Relaxed point defects in BaCdSb2 (Pnma)

Each is one defect in a periodic cell, named by the atoms that it adds and removes. Nearby atoms may have rearranged, and its site needn't be the most stable one. Unless it was free, the lattice is the bulk crystal's, which may come from another functional.

One Cd vacancy (Ba16Cd15Sb32), relaxed in r2SCAN+rVV10:
63
Lattice="0 0 -9.2722 0 9.1023 13.9082 24.316 18.2046 27.8165" pbc="T T T"
Sb 0.045 1.138 -6.028
Sb 0.055 1.138 -1.388
Sb 4.306 3.363 -1.329
Ba 2.853 5.69 0.996
Sb 0.045 5.696 3.247
Sb 4.244 3.419 3.308
Cd 6.04 5.72 3.307
Sb 4.306 8.014 3.307
Ba 9.315 7.984 3.315
Ba 2.853 5.688 5.632
Cd 6.073 8.099 5.759
Sb 0.045 5.682 7.883
Cd 6.04 5.658 7.943
Sb 4.244 7.958 7.944
Ba 9.297 7.962 7.948
Sb 12.181 10.24 8.33
Cd 6.075 8.102 10.125
Cd 6.075 12.379 10.125
Ba 2.853 10.24 10.245
Sb 7.943 10.24 10.246
Sb 12.105 12.514 10.197
Cd 6.193 10.24 12.577
Ba 9.315 12.496 12.587
Sb 16.409 12.516 12.918
Sb 12.204 10.24 12.975
Sb 12.109 12.516 14.839
Ba 2.855 10.24 14.926
Sb 7.937 10.24 14.912
Sb 7.837 14.792 14.898
Cd 6.073 12.381 15.031
Ba 14.913 14.792 15.228
Ba 9.297 12.518 17.22
Ba 21.559 17.069 17.546
Sb 16.411 12.517 17.555
Sb 12.186 14.79 17.608
Cd 18.246 14.792 17.555
Sb 16.409 17.067 17.554
Sb 7.837 14.791 19.534
Sb 12.109 17.067 19.475
Ba 14.913 14.791 19.864
Cd 18.229 17.066 19.873
Sb 12.186 14.792 22.244
Cd 18.246 14.79 22.192
Sb 16.411 17.066 22.191
Ba 21.561 17.066 22.182
Cd 18.245 19.342 22.192
Sb 12.105 17.068 24.106
Cd 18.229 17.066 24.51
Ba 14.913 19.342 24.498
Sb 20.063 19.342 24.508
Cd 18.229 21.619 24.51
Sb 24.289 21.614 24.562
Cd 18.244 19.342 26.828
Ba 21.559 21.616 26.818
Ba 14.918 19.342 29.138
Sb 20.063 19.342 29.145
Cd 18.229 21.619 29.145
Sb 20.065 23.894 29.144
Sb 24.288 21.623 29.197
Ba 21.561 21.619 31.454
Sb 20.065 23.893 33.781
Sb 24.288 26.164 33.833
Sb 24.289 26.173 38.47
